Relaxed structures: R-3 MgPdF6(01-12) on P63mc ZnO(10-10)

2 cells of MgPdF6(01-12) on 3 of ZnO(10-10), with [01-1-1] along [0001]; the film is strained by −0.2% and −2.0% in the plane and +0.2% along its normal. The learned potential PET-MAD placed the film on the substrate, for up to three pairs of terminations. DFT then relaxed up to 6 Å on each side of the interface, with the rest of the substrate held and the rest of the film rigid, and the same atoms of each slab alone.

The interface (72 F, 12 Mg, 48 O, 12 Pd and 48 Zn atoms), relaxed in r2SCAN+rVV10:
192
Lattice="0 5.2019 0 -9.6961 0 0 0 0 57.6" pbc="T T F"
O -8.083 3.217 7.028
O -4.851 3.217 7.028
O -1.619 3.217 7.028
Zn -8.087 5.027 7.352
Zn -4.855 5.027 7.352
Zn -1.623 5.027 7.352
Zn -6.467 2.608 7.83
Zn -3.235 2.608 7.83
Zn -0.003 2.608 7.83
O -6.471 0.644 7.957
O -3.239 0.644 7.957
O -0.007 0.644 7.957
O -6.465 3.235 9.787
O -3.233 3.235 9.787
O -0.001 3.235 9.787
Zn -6.465 5.194 9.859
Zn -3.233 5.194 9.859
Zn -0.001 5.194 9.859
O -8.081 0.644 10.736
O -4.849 0.644 10.736
O -1.617 0.644 10.736
Zn -8.081 2.624 10.704
Zn -4.849 2.624 10.704
Zn -1.617 2.624 10.704
Zn -8.08 0.002 12.59
Zn -4.848 0.002 12.59
Zn -1.616 0.002 12.59
O -8.08 3.228 12.59
O -4.848 3.228 12.59
O -1.616 3.228 12.59
O -6.464 0.627 13.523
O -3.232 0.627 13.523
O 0 0.627 13.523
Zn -6.464 2.603 13.523
Zn -3.232 2.603 13.523
Zn 0 2.603 13.523
Zn -6.464 0.002 15.389
Zn -3.232 0.002 15.389
Zn 0 0.002 15.389
O -6.464 3.228 15.389
O -3.232 3.228 15.389
O 0 3.228 15.389
O -8.08 0.627 16.322
O -4.848 0.627 16.322
O -1.616 0.627 16.322
Zn -8.08 2.603 16.322
Zn -4.848 2.603 16.322
Zn -1.616 2.603 16.322
Zn -8.08 0.002 18.188
Zn -4.848 0.002 18.188
Zn -1.616 0.002 18.188
O -8.08 3.228 18.188
O -4.848 3.228 18.188
O -1.616 3.228 18.188
O -6.464 0.627 19.121
O -3.232 0.627 19.121
O 0 0.627 19.121
Zn -6.464 2.603 19.121
Zn -3.232 2.603 19.121
Zn 0 2.603 19.121
Zn -6.464 0.002 20.987
Zn -3.232 0.002 20.987
Zn 0 0.002 20.987
O -6.464 3.228 20.987
O -3.232 3.228 20.987
O 0 3.228 20.987
O -8.08 0.627 21.92
O -4.848 0.627 21.92
O -1.616 0.627 21.92
Zn -8.08 2.603 21.92
Zn -4.848 2.603 21.92
Zn -1.616 2.603 21.92
Zn -8.075 0.035 23.81
Zn -4.822 0.034 23.815
Zn -1.637 0.028 23.807
O -8.071 3.257 23.771
O -4.839 3.254 23.78
O -1.63 3.256 23.758
Zn -0.007 2.612 24.637
O -6.449 0.661 24.7
O -0.013 0.653 24.696
Zn -6.459 2.624 24.691
Zn -3.225 2.619 24.696
O -3.223 0.653 24.774
O -0.047 3.306 26.472
Zn -6.45 0.079 26.646
Zn -0.013 0.062 26.637
O -6.464 3.31 26.565
O -3.188 3.306 26.555
Zn -3.212 0.068 26.754
Zn -1.599 2.547 27.335
Zn -8.106 2.592 27.289
Zn -4.836 2.569 27.301
O -8.085 0.726 27.356
O -4.859 0.713 27.489
O -1.572 0.694 27.575
F -9.097 3.297 28.94
F -4.44 3.465 29.026
F -2.027 2.578 29.947
F -6.822 2.536 30.077
F -7.503 5.154 30.099
F -2.761 5.2 30.124
Pd -8.389 3.543 30.696
Pd -3.573 3.563 30.725
Mg -1.229 0.987 30.787
Mg -6.028 0.949 30.865
F -9.259 1.893 31.198
F -4.375 1.886 31.237
F -0.293 4.532 31.166
F -5.135 4.513 31.365
F -7.684 3.801 32.478
F -2.778 3.759 32.483
F -6.774 1.202 32.623
F -1.904 1.185 32.597
F -9.272 0.481 33.761
F -4.418 0.486 33.777
F -5.181 3.053 33.789
F -0.332 3.051 33.778
Pd -1.136 1.416 34.346
Mg -8.402 4.02 34.324
Mg -3.545 4.018 34.317
Pd -5.984 1.418 34.356
F -7.544 2.358 34.912
F -2.696 2.358 34.912
F -6.771 4.971 34.898
F -1.923 4.971 34.898
F -5.242 1.637 36.098
F -0.395 1.637 36.098
F -9.15 4.223 36.171
F -4.302 4.223 36.171
F -7.626 0.893 37.377
F -2.778 0.893 37.377
F -6.851 3.498 37.357
F -2.003 3.498 37.357
Mg -5.983 1.84 37.923
Mg -1.135 1.84 37.923
Pd -8.409 4.441 37.924
Pd -3.561 4.441 37.924
F -5.12 0.179 38.491
F -0.272 0.179 38.491
F -9.195 2.792 38.476
F -4.347 2.792 38.476
F -6.726 2.043 39.75
F -1.878 2.043 39.75
F -7.667 4.66 39.677
F -2.818 4.66 39.677
F -9.275 1.319 40.936
F -4.427 1.319 40.936
F -5.202 3.916 40.956
F -0.354 3.916 40.956
Pd -5.985 2.262 41.503
Pd -1.137 2.262 41.503
Mg -8.407 4.862 41.502
Mg -3.559 4.862 41.502
F -6.771 0.613 42.055
F -1.923 0.613 42.055
F -7.544 3.202 42.069
F -2.696 3.202 42.069
F -5.242 2.481 43.256
F -0.395 2.481 43.256
F -9.15 5.066 43.328
F -4.302 5.066 43.328
F -7.626 1.737 44.535
F -2.778 1.737 44.535
F -6.851 4.342 44.515
F -2.003 4.342 44.515
Pd -8.411 0.084 45.072
Pd -3.563 0.084 45.072
Mg -5.999 2.684 45.126
Mg -1.151 2.684 45.126
F -5.118 1.018 45.678
F -0.27 1.018 45.678
F -9.214 3.654 45.663
F -4.366 3.654 45.663
F -7.619 0.305 46.8
F -2.771 0.305 46.8
F -6.717 2.894 46.978
F -1.869 2.894 46.978
F -9.293 2.155 48.272
F -4.445 2.155 48.272
F -5.178 4.772 48.251
F -0.33 4.772 48.251
Mg -8.338 0.492 48.569
Mg -3.49 0.492 48.569
Pd -6.008 3.129 48.795
Pd -1.16 3.129 48.795
F -7.569 4.103 49.342
F -2.72 4.103 49.342
F -6.862 1.504 49.355
F -2.013 1.504 49.355
F -5.313 3.347 50.508
F -0.465 3.347 50.508

The strained slab of R-3 MgPdF6(01-12) alone (72 F, 12 Mg and 12 Pd atoms), relaxed in r2SCAN+rVV10:
96
Lattice="0 5.2019 0 -9.6961 0 0 0 0 35.84" pbc="T T F"
F -9.118 3.366 7.145
F -4.27 3.366 7.145
F -7.566 0.014 8.293
F -2.718 0.014 8.294
F -6.857 2.617 8.314
F -2.009 2.617 8.314
Pd -8.416 3.59 8.854
Pd -3.568 3.59 8.854
Mg -6.074 1.015 9.057
Mg -1.226 1.015 9.057
F -9.246 1.947 9.387
F -4.398 1.947 9.387
F -5.133 4.561 9.373
F -0.285 4.561 9.373
F -7.705 3.833 10.666
F -2.857 3.833 10.666
F -6.787 1.213 10.832
F -1.939 1.213 10.832
F -9.298 0.501 11.964
F -4.45 0.501 11.964
F -5.205 3.067 11.987
F -0.356 3.067 11.987
Mg -8.412 4.034 12.501
Mg -3.564 4.034 12.501
Pd -6.005 1.434 12.561
Pd -1.157 1.434 12.561
F -7.564 2.374 13.116
F -2.716 2.374 13.116
F -6.79 4.986 13.102
F -1.942 4.986 13.102
F -5.262 1.653 14.303
F -0.414 1.653 14.303
F -9.169 4.238 14.375
F -4.321 4.238 14.375
F -7.645 0.909 15.582
F -2.797 0.909 15.582
F -6.87 3.513 15.562
F -2.022 3.513 15.562
Mg -6.002 1.855 16.128
Mg -1.154 1.855 16.128
Pd -8.428 4.457 16.128
Pd -3.58 4.457 16.128
F -5.139 0.195 16.695
F -0.291 0.195 16.695
F -9.214 2.807 16.681
F -4.367 2.807 16.681
F -7.686 4.676 17.881
F -2.838 4.676 17.881
F -6.745 2.059 17.954
F -1.897 2.059 17.954
F -9.295 1.334 19.14
F -4.447 1.334 19.14
F -5.221 3.931 19.16
F -0.373 3.931 19.16
Pd -6.004 2.278 19.707
Pd -1.156 2.278 19.707
Mg -8.426 4.878 19.706
Mg -3.578 4.878 19.706
F -6.79 0.628 20.259
F -1.942 0.628 20.259
F -7.564 3.218 20.274
F -2.716 3.218 20.274
F -5.262 2.497 21.46
F -0.414 2.497 21.46
F -9.169 5.082 21.533
F -4.321 5.082 21.533
F -7.645 1.752 22.739
F -2.797 1.752 22.739
F -6.87 4.357 22.719
F -2.022 4.357 22.719
Pd -8.43 0.099 23.276
Pd -3.582 0.099 23.276
Mg -6.018 2.7 23.33
Mg -1.17 2.7 23.33
F -5.137 1.034 23.882
F -0.289 1.034 23.882
F -9.233 3.67 23.867
F -4.385 3.67 23.867
F -7.638 0.321 25.005
F -2.79 0.321 25.005
F -6.736 2.909 25.183
F -1.888 2.909 25.183
F -9.312 2.17 26.476
F -4.464 2.17 26.476
F -5.197 4.787 26.455
F -0.349 4.787 26.455
Mg -8.357 0.508 26.773
Mg -3.509 0.508 26.773
Pd -6.027 3.145 27
Pd -1.179 3.145 27
F -7.588 4.119 27.546
F -2.74 4.119 27.546
F -6.881 1.519 27.56
F -2.033 1.519 27.56
F -5.332 3.362 28.713
F -0.484 3.362 28.713
